Relaxed structures from a DFT study of interstitial N at the Σ3 (112)[1-10] symmetric tilt grain boundary in CsCl-type IrAl

They can include metastable forms and reference structures, such as a clean host or a free molecule. Learned potentials proposed many of the starting structures, and made any amorphous part.

A slab (Al80Ir80N), relaxed in r2SCAN with the first 24 atoms held:
161
Lattice="8.4672 5.1851 0 -8.4672 5.1851 0 0 0 36.31" pbc="T T F"
Al -0.002 0.932 17.431
Ir -4.236 3.514 17.407
Ir -0.002 3.514 17.407
Ir 4.231 3.514 17.407
Al -4.236 6.117 17.431
Al -0.002 6.117 17.431
Al 4.231 6.117 17.431
Ir -0.002 8.699 17.407
Ir -2.119 1.817 18.763
Ir 2.114 1.817 18.763
Al -6.353 4.407 18.77
Al -2.119 4.407 18.77
Al 2.114 4.407 18.77
Al 6.348 4.407 18.77
Ir -2.119 7.002 18.763
Ir 2.114 7.002 18.763
Al -0.002 0.924 20.101
Ir -4.236 3.503 20.126
Ir -0.002 3.503 20.126
Ir 4.231 3.503 20.126
Al -4.236 6.109 20.101
Al -0.002 6.109 20.101
Al 4.231 6.109 20.101
Ir -0.002 8.688 20.126
N 2.111 2.077 5.246
Al -6.356 5.767 6.375
Ir 2.115 3.337 6.509
Al 2.114 5.921 6.497
Al -2.108 5.976 6.503
Al 6.335 5.976 6.503
Ir -2.134 3.391 6.66
Ir 2.113 8.483 6.653
Ir -2.103 8.575 6.657
Al -4.25 4.286 7.518
Al -0.002 4.301 7.514
Al 4.232 4.303 7.514
Al 0.01 9.47 7.522
Ir -0.007 1.663 7.706
Ir -4.233 6.849 7.709
Ir -0.002 6.828 7.681
Ir 4.23 6.828 7.679
Al -2.123 2.583 8.926
Al 2.112 2.577 8.889
Ir -6.354 5.178 8.94
Al -2.117 7.768 8.926
Al 2.113 7.753 8.939
Ir 2.113 5.139 8.95
Ir -2.135 5.181 8.963
Ir 6.36 5.182 8.963
Al 0.003 0.883 10.082
Al -4.243 6.068 10.084
Al -0.003 6.066 10.073
Al 4.23 6.066 10.073
Ir -4.239 3.48 10.153
Ir -0.007 3.487 10.156
Ir 4.231 3.487 10.156
Ir -0.003 8.666 10.154
Al -6.354 4.34 11.341
Ir -2.121 1.743 11.372
Ir 2.112 1.747 11.363
Al -2.122 4.339 11.351
Al 2.113 4.34 11.351
Al 6.348 4.338 11.35
Ir -2.122 6.929 11.372
Ir 2.113 6.926 11.374
Ir -0.002 0.036 12.586
Al -4.238 2.625 12.554
Al -0.005 2.625 12.554
Al 4.231 2.625 12.554
Ir -4.24 5.221 12.587
Ir -0.005 5.22 12.588
Ir 4.23 5.219 12.587
Al -0.002 7.81 12.554
Ir -2.122 3.491 13.798
Ir 2.113 3.49 13.796
Al -6.354 6.082 13.8
Al -2.121 6.081 13.803
Al 2.113 6.081 13.804
Al 6.348 6.08 13.803
Ir -2.119 8.676 13.798
Ir 2.114 8.678 13.798
Ir -0.003 1.773 14.998
Al -4.238 4.366 15.019
Al -0.004 4.365 15.018
Al 4.231 4.365 15.018
Ir -4.237 6.959 14.999
Ir -0.003 6.958 14.999
Ir 4.231 6.958 14.999
Al -0.002 9.551 15.018
Ir -6.353 5.234 16.249
Ir -2.12 5.233 16.249
Ir 2.114 5.232 16.248
Ir 6.348 5.232 16.248
Al -2.119 2.634 16.272
Al 2.114 2.634 16.271
Al -2.119 7.819 16.272
Al 2.114 7.82 16.271
Al -2.119 2.627 21.268
Al 2.114 2.626 21.269
Ir -6.353 5.228 21.278
Ir -2.12 5.228 21.278
Ir 2.114 5.228 21.278
Ir 6.348 5.228 21.278
Al -2.119 7.812 21.268
Al 2.114 7.812 21.268
Ir -0.004 1.754 22.534
Al -4.237 4.35 22.512
Al -0.003 4.35 22.512
Al 4.23 4.35 22.512
Ir -4.237 6.939 22.534
Ir -0.003 6.939 22.534
Ir 4.23 6.939 22.534
Al -0.004 9.535 22.512
Ir -2.121 3.487 23.723
Ir 2.112 3.487 23.723
Al -6.354 6.07 23.748
Al -2.12 6.07 23.748
Al 2.113 6.07 23.748
Al 6.347 6.07 23.748
Ir -2.121 8.672 23.723
Ir 2.112 8.672 23.723
Ir -4.238 5.186 24.944
Ir -0.004 5.186 24.944
Ir 4.229 5.186 24.944
Ir 8.463 5.186 24.944
Al -4.237 2.6 24.966
Al -0.003 2.6 24.966
Al 4.23 2.6 24.966
Al -0.003 7.785 24.966
Ir -2.121 1.741 26.157
Ir 2.113 1.741 26.157
Al -6.354 4.329 26.24
Al -2.12 4.329 26.24
Al 2.113 4.329 26.24
Al 6.347 4.329 26.24
Ir -2.121 6.926 26.157
Ir 2.113 6.926 26.157
Al -0.003 0.839 27.388
Ir -4.237 3.436 27.35
Ir -0.004 3.436 27.35
Ir 4.23 3.436 27.35
Al -4.236 6.024 27.388
Al -0.003 6.024 27.388
Al 4.231 6.024 27.388
Ir -0.004 8.621 27.35
Ir -6.35 5.107 28.639
Ir -2.117 5.107 28.639
Ir 2.117 5.107 28.639
Ir 6.351 5.107 28.639
Al -2.119 2.563 28.804
Al 2.115 2.563 28.804
Al -2.119 7.748 28.803
Al 2.114 7.748 28.803
Ir -0.001 1.634 29.659
Ir -4.234 6.819 29.659
Ir -0.001 6.819 29.659
Ir 4.233 6.819 29.659
Al -4.233 4.229 29.812
Al 0.001 4.229 29.812
Al 4.234 4.229 29.812
Al 0.001 9.414 29.812

A slab (Al80Ir80N), relaxed in r2SCAN with the first 24 atoms held:
161
Lattice="8.4672 5.1851 0 -8.4672 5.1851 0 0 0 36.31" pbc="T T F"
Al -0.002 0.932 17.431
Ir -4.236 3.514 17.407
Ir -0.002 3.514 17.407
Ir 4.231 3.514 17.407
Al -4.236 6.117 17.431
Al -0.002 6.117 17.431
Al 4.231 6.117 17.431
Ir -0.002 8.699 17.407
Ir -2.119 1.817 18.763
Ir 2.114 1.817 18.763
Al -6.353 4.407 18.77
Al -2.119 4.407 18.77
Al 2.114 4.407 18.77
Al 6.348 4.407 18.77
Ir -2.119 7.002 18.763
Ir 2.114 7.002 18.763
Al -0.002 0.924 20.101
Ir -4.236 3.503 20.126
Ir -0.002 3.503 20.126
Ir 4.231 3.503 20.126
Al -4.236 6.109 20.101
Al -0.002 6.109 20.101
Al 4.231 6.109 20.101
Ir -0.002 8.688 20.126
Al -6.35 5.966 6.5
Al -2.117 5.966 6.5
Al 2.117 5.966 6.5
Al 6.35 5.966 6.5
Ir -2.118 3.37 6.652
Ir 2.115 3.37 6.652
Ir -2.118 8.555 6.652
Ir 2.115 8.555 6.652
Al -4.236 4.299 7.505
Al -0.003 4.299 7.505
Al 4.231 4.299 7.505
Al -0.003 9.484 7.505
Ir 0 1.658 7.676
Ir -4.234 6.843 7.676
Ir 0 6.843 7.676
Ir 4.233 6.843 7.676
Al -2.12 2.575 8.923
Al 2.114 2.575 8.923
Al -2.12 7.76 8.923
Al 2.114 7.76 8.923
Ir -6.355 5.171 8.963
Ir -2.121 5.172 8.963
Ir 2.113 5.171 8.963
Ir 6.346 5.172 8.963
Al -0.004 0.876 10.071
Al -4.238 6.061 10.071
Al -0.004 6.061 10.071
Al 4.23 6.061 10.071
Ir -4.238 3.475 10.155
Ir -0.005 3.475 10.155
Ir 4.229 3.475 10.155
Ir -0.004 8.66 10.155
Al -6.354 4.333 11.349
Al -2.12 4.333 11.349
Al 2.113 4.333 11.349
Al 6.347 4.333 11.349
Ir -2.121 1.738 11.372
Ir 2.112 1.738 11.372
Ir -2.121 6.923 11.372
Ir 2.112 6.923 11.371
Ir -0.005 0.031 12.587
Al -4.237 2.62 12.553
Al -0.004 2.62 12.553
Al 4.23 2.62 12.553
Ir -4.238 5.216 12.587
Ir -0.005 5.216 12.587
Ir 4.229 5.216 12.586
Al -0.004 7.805 12.553
Ir -2.121 3.487 13.798
Ir 2.113 3.487 13.797
Al -6.354 6.077 13.802
Al -2.12 6.077 13.802
Al 2.113 6.077 13.802
Al 6.347 6.077 13.802
Ir -2.121 8.672 13.798
Ir 2.113 8.672 13.798
Ir -0.004 1.771 14.999
Al -4.237 4.363 15.018
Al -0.003 4.363 15.017
Al 4.23 4.363 15.017
Ir -4.237 6.956 14.999
Ir -0.003 6.956 14.999
Ir 4.23 6.955 14.999
Al -0.003 9.548 15.018
Ir -6.353 5.231 16.248
Ir -2.12 5.231 16.248
Ir 2.114 5.231 16.248
Ir 6.348 5.231 16.248
Al -2.12 2.633 16.272
Al 2.114 2.633 16.271
Al -2.119 7.818 16.272
Al 2.114 7.818 16.272
Al -2.12 2.625 21.268
Al 2.114 2.625 21.269
Ir -6.353 5.226 21.279
Ir -2.12 5.227 21.278
Ir 2.114 5.226 21.279
Ir 6.348 5.226 21.279
Al -2.119 7.81 21.269
Al 2.115 7.81 21.268
Ir -0.005 1.752 22.534
Al -4.237 4.348 22.515
Al -0.004 4.347 22.512
Al 4.23 4.349 22.511
Ir -4.237 6.936 22.535
Ir -0.002 6.936 22.534
Ir 4.23 6.939 22.534
Al -0.003 9.532 22.512
Ir -2.124 3.484 23.724
Ir 2.111 3.482 23.723
Al -6.355 6.067 23.748
Al -2.119 6.067 23.748
Al 2.114 6.066 23.748
Al 6.346 6.067 23.748
Ir -2.121 8.667 23.723
Ir 2.115 8.669 23.724
Ir -0.005 5.182 24.945
Ir 4.229 5.18 24.942
Ir 8.463 5.182 24.945
Al -4.237 2.597 24.975
Al -0.005 2.595 24.966
Al 4.229 2.597 24.965
Ir -4.238 5.186 24.954
Al -0.002 7.78 24.966
Ir -2.123 1.735 26.162
Ir 2.109 1.741 26.157
Al -6.348 4.324 26.23
Al -2.126 4.324 26.229
Al 2.113 4.322 26.238
Al 6.346 4.323 26.239
Ir -2.12 6.927 26.156
Ir 2.113 6.921 26.16
Al -0.006 0.834 27.386
Ir -4.238 3.43 27.375
Ir -0.018 3.433 27.352
Ir 4.229 3.392 27.363
Al -4.237 6.013 27.423
Al -0.001 6.02 27.386
Al 4.229 6.005 27.373
Ir 0.009 8.619 27.352
Ir -6.357 5.098 28.609
Ir -2.115 5.099 28.607
Ir 2.114 5.08 28.635
Ir 6.347 5.079 28.637
Al -2.133 2.538 28.796
Al 2.116 2.553 28.797
Al -2.119 7.738 28.795
Al 2.126 7.722 28.791
Ir -0.016 1.639 29.654
Ir 4.23 6.733 29.66
Ir 0.013 6.824 29.655
Al 0.009 4.225 29.811
Al 4.229 4.171 29.816
Ir -4.233 6.773 29.804
Al -0.014 9.411 29.809
Al -4.238 4.017 29.938
N -4.236 5.513 31.067

A slab (Al80Ir80N), relaxed in r2SCAN with the first 24 atoms held:
161
Lattice="8.4672 5.1851 0 -8.4672 5.1851 0 0 0 36.31" pbc="T T F"
Al -0.002 0.932 17.431
Ir -4.236 3.514 17.407
Ir -0.002 3.514 17.407
Ir 4.231 3.514 17.407
Al -4.236 6.117 17.431
Al -0.002 6.117 17.431
Al 4.231 6.117 17.431
Ir -0.002 8.699 17.407
Ir -2.119 1.817 18.763
Ir 2.114 1.817 18.763
Al -6.353 4.407 18.77
Al -2.119 4.407 18.77
Al 2.114 4.407 18.77
Al 6.348 4.407 18.77
Ir -2.119 7.002 18.763
Ir 2.114 7.002 18.763
Al -0.002 0.924 20.101
Ir -4.236 3.503 20.126
Ir -0.002 3.503 20.126
Ir 4.231 3.503 20.126
Al -4.236 6.109 20.101
Al -0.002 6.109 20.101
Al 4.231 6.109 20.101
Ir -0.002 8.688 20.126
N 1.488 4.641 5.542
Al 2.118 6.173 6.358
Al -6.315 5.913 6.503
Al -2.175 6.012 6.51
Al 6.34 6.003 6.514
Ir 2.146 3.203 6.566
Ir -2.142 3.417 6.652
Ir -2.131 8.595 6.665
Ir 2.112 8.623 6.659
Al 0.021 4.493 6.874
Al -0.012 9.525 7.529
Al -4.236 4.295 7.567
Al 4.225 4.281 7.576
Ir 0.031 1.697 7.701
Ir -4.248 6.846 7.719
Ir 4.212 6.83 7.65
Ir -0.032 6.878 7.693
Al -2.104 2.592 8.911
Ir 2.084 5.135 8.882
Al -2.118 7.766 8.933
Al 2.101 7.752 8.913
Al 2.11 2.573 8.957
Ir -6.356 5.175 8.992
Ir -2.114 5.172 8.968
Ir 6.35 5.197 8.969
Al 4.203 6.057 10.045
Al -0.004 0.885 10.09
Al -4.219 6.05 10.088
Al -0.004 6.044 10.051
Ir -4.242 3.466 10.153
Ir -0.007 3.465 10.175
Ir 4.234 3.48 10.159
Ir -0.005 8.672 10.165
Al -2.119 4.332 11.346
Al 2.106 4.336 11.32
Ir -2.131 1.737 11.373
Ir 2.124 1.736 11.387
Al -6.353 4.33 11.358
Al 6.349 4.34 11.354
Ir -2.12 6.928 11.376
Ir 2.107 6.917 11.357
Al -0.005 2.624 12.545
Ir -0.003 0.033 12.596
Al -4.239 2.616 12.552
Al 4.232 2.62 12.56
Ir -4.234 5.21 12.592
Ir -0.003 5.222 12.586
Ir 4.222 5.216 12.581
Al -0.005 7.806 12.553
Ir -2.119 3.487 13.799
Ir 2.112 3.489 13.794
Al -6.353 6.077 13.807
Al -2.118 6.077 13.803
Al 2.111 6.074 13.798
Al 6.344 6.079 13.799
Ir -2.122 8.674 13.801
Ir 2.114 8.669 13.799
Ir -0.003 1.772 15
Al -4.235 4.361 15.019
Al -0.003 4.363 15.015
Al 4.228 4.364 15.014
Ir -4.236 6.955 15.002
Ir -0.003 6.957 15.001
Ir 4.229 6.955 14.999
Al -0.004 9.549 15.019
Ir -6.353 5.23 16.249
Ir -2.119 5.231 16.25
Ir 2.114 5.231 16.248
Ir 6.346 5.231 16.248
Al -2.119 2.633 16.27
Al 2.114 2.634 16.268
Al -2.119 7.818 16.272
Al 2.114 7.817 16.272
Al -2.119 2.627 21.269
Al 2.114 2.626 21.269
Ir -6.353 5.228 21.279
Ir -2.12 5.228 21.278
Ir 2.114 5.228 21.278
Ir 6.348 5.228 21.278
Al -2.119 7.812 21.269
Al 2.114 7.812 21.269
Ir -0.004 1.754 22.534
Al -4.237 4.35 22.512
Al -0.004 4.35 22.512
Al 4.23 4.35 22.512
Ir -4.237 6.939 22.534
Ir -0.003 6.939 22.534
Ir 4.23 6.939 22.534
Al -0.004 9.535 22.512
Ir -2.121 3.487 23.723
Ir 2.112 3.487 23.723
Al -6.354 6.07 23.748
Al -2.12 6.07 23.748
Al 2.113 6.07 23.748
Al 6.347 6.07 23.748
Ir -2.121 8.672 23.723
Ir 2.112 8.672 23.723
Ir -4.238 5.186 24.944
Ir -0.004 5.186 24.944
Ir 4.229 5.186 24.944
Ir 8.463 5.186 24.944
Al -4.237 2.6 24.966
Al -0.003 2.6 24.966
Al 4.23 2.6 24.966
Al -0.003 7.785 24.966
Ir -2.121 1.741 26.157
Ir 2.113 1.741 26.157
Al -6.354 4.329 26.24
Al -2.12 4.329 26.24
Al 2.113 4.329 26.24
Al 6.347 4.329 26.24
Ir -2.121 6.926 26.157
Ir 2.112 6.926 26.157
Al -0.003 0.839 27.388
Ir -4.237 3.436 27.351
Ir -0.004 3.436 27.351
Ir 4.23 3.436 27.351
Al -4.236 6.024 27.388
Al -0.003 6.024 27.388
Al 4.231 6.024 27.388
Ir -0.004 8.621 27.351
Ir -6.35 5.107 28.639
Ir -2.117 5.107 28.639
Ir 2.117 5.107 28.639
Ir 6.351 5.107 28.639
Al -2.119 2.563 28.804
Al 2.114 2.563 28.804
Al -2.119 7.748 28.804
Al 2.114 7.748 28.804
Ir -0.001 1.633 29.66
Ir -4.234 6.819 29.66
Ir -0.001 6.819 29.66
Ir 4.233 6.819 29.66
Al -4.233 4.229 29.812
Al 0.001 4.229 29.812
Al 4.234 4.229 29.812
Al 0.001 9.414 29.812

A slab (Al80Ir80N), relaxed in r2SCAN with the first 24 atoms held:
161
Lattice="8.4672 5.1851 0 -8.4672 5.1851 0 0 0 36.31" pbc="T T F"
Al -0.002 0.932 17.431
Ir -4.236 3.514 17.407
Ir -0.002 3.514 17.407
Ir 4.231 3.514 17.407
Al -4.236 6.117 17.431
Al -0.002 6.117 17.431
Al 4.231 6.117 17.431
Ir -0.002 8.699 17.407
Ir -2.119 1.817 18.763
Ir 2.114 1.817 18.763
Al -6.353 4.407 18.77
Al -2.119 4.407 18.77
Al 2.114 4.407 18.77
Al 6.348 4.407 18.77
Ir -2.119 7.002 18.763
Ir 2.114 7.002 18.763
Al -0.002 0.924 20.101
Ir -4.236 3.503 20.126
Ir -0.002 3.503 20.126
Ir 4.231 3.503 20.126
Al -4.236 6.109 20.101
Al -0.002 6.109 20.101
Al 4.231 6.109 20.101
Ir -0.002 8.688 20.126
N -4.227 5.657 6.122
Al -6.123 5.923 6.379
Al -2.337 5.928 6.387
Al 2.11 5.923 6.482
Al 6.35 5.926 6.481
Ir -2.064 3.267 6.626
Ir 2.057 8.454 6.628
Ir 2.073 3.35 6.67
Ir -2.078 8.544 6.67
Al -4.237 4.235 7.472
Al -0.035 4.308 7.532
Al 4.229 4.302 7.532
Al 0.028 9.494 7.533
Ir 0.038 1.637 7.645
Ir -0.044 6.818 7.645
Ir 4.229 6.828 7.683
Ir -4.235 6.966 7.851
Al -2.101 2.574 8.909
Ir -6.332 5.186 8.933
Ir -2.144 5.185 8.935
Al -2.099 7.774 8.949
Al 2.093 7.759 8.911
Al 2.093 2.59 8.95
Ir 2.106 5.18 8.967
Ir 6.352 5.18 8.967
Al 0.006 0.878 10.052
Ir -4.238 3.471 10.135
Al -4.237 6.052 10.132
Al -0.014 6.063 10.053
Al 4.229 6.065 10.08
Ir -0.004 3.477 10.155
Ir 4.229 3.49 10.175
Ir -0.005 8.662 10.156
Al -6.347 4.336 11.331
Al -2.127 4.335 11.332
Ir -2.115 1.745 11.366
Ir 2.105 1.738 11.384
Al 2.115 4.339 11.354
Al 6.344 4.339 11.354
Ir -2.113 6.923 11.383
Ir 2.107 6.931 11.368
Al -4.237 2.621 12.545
Ir -0.003 0.03 12.582
Al -0.007 2.621 12.557
Al 4.23 2.624 12.56
Ir -4.238 5.214 12.593
Ir -0.005 5.215 12.582
Ir 4.23 5.218 12.588
Al 0 7.806 12.557
Ir -2.122 3.489 13.794
Ir 2.111 3.488 13.801
Al -6.355 6.077 13.806
Al -2.119 6.076 13.806
Al 2.113 6.079 13.799
Al 6.347 6.079 13.799
Ir -2.119 8.673 13.801
Ir 2.114 8.675 13.795
Ir -0.005 1.77 14.999
Al -4.237 4.362 15.022
Al -0.004 4.363 15.016
Al 4.23 4.365 15.019
Ir -4.237 6.956 15.001
Ir -0.002 6.955 14.999
Ir 4.23 6.956 14.996
Al -0.003 9.549 15.016
Ir -6.354 5.231 16.249
Ir -2.119 5.231 16.248
Ir 2.113 5.231 16.247
Ir 6.348 5.232 16.248
Al -2.12 2.633 16.27
Al 2.114 2.633 16.273
Al -2.119 7.819 16.273
Al 2.115 7.818 16.27
Al -2.119 2.627 21.269
Al 2.114 2.627 21.269
Ir -6.353 5.228 21.278
Ir -2.12 5.228 21.278
Ir 2.114 5.229 21.278
Ir 6.348 5.228 21.278
Al -2.12 7.812 21.269
Al 2.114 7.812 21.269
Ir -0.004 1.754 22.534
Al -4.237 4.35 22.512
Al -0.003 4.35 22.512
Al 4.23 4.35 22.512
Ir -4.237 6.939 22.534
Ir -0.004 6.94 22.534
Ir 4.23 6.939 22.534
Al -0.004 9.536 22.512
Ir -2.121 3.487 23.723
Ir 2.112 3.487 23.723
Al -6.354 6.07 23.748
Al -2.12 6.07 23.748
Al 2.113 6.07 23.748
Al 6.347 6.07 23.748
Ir -2.121 8.672 23.723
Ir 2.112 8.672 23.723
Ir -0.004 0.002 24.944
Ir -4.238 5.187 24.944
Ir -0.004 5.187 24.944
Ir 4.229 5.187 24.944
Al -4.237 2.6 24.966
Al -0.003 2.6 24.966
Al 4.23 2.6 24.966
Al -0.004 7.785 24.966
Ir -2.121 1.742 26.157
Ir 2.112 1.742 26.157
Al -6.354 4.329 26.24
Al -2.12 4.329 26.24
Al 2.113 4.329 26.24
Al 6.347 4.329 26.24
Ir -2.121 6.927 26.157
Ir 2.112 6.927 26.157
Al -0.003 0.84 27.388
Ir -4.237 3.437 27.35
Ir -0.004 3.437 27.35
Ir 4.23 3.437 27.35
Al -4.237 6.025 27.388
Al -0.003 6.025 27.388
Al 4.231 6.025 27.388
Ir -0.004 8.622 27.35
Ir -6.35 5.108 28.639
Ir -2.117 5.108 28.639
Ir 2.117 5.108 28.639
Ir 6.351 5.108 28.639
Al -2.119 2.564 28.804
Al 2.114 2.564 28.803
Al -2.119 7.749 28.804
Al 2.114 7.749 28.804
Ir -0.001 1.635 29.659
Ir -4.234 6.819 29.659
Ir -0.001 6.819 29.659
Ir 4.233 6.819 29.659
Al -4.233 4.23 29.812
Al 0.001 4.23 29.812
Al 4.234 4.23 29.812
Al 0.001 9.415 29.812
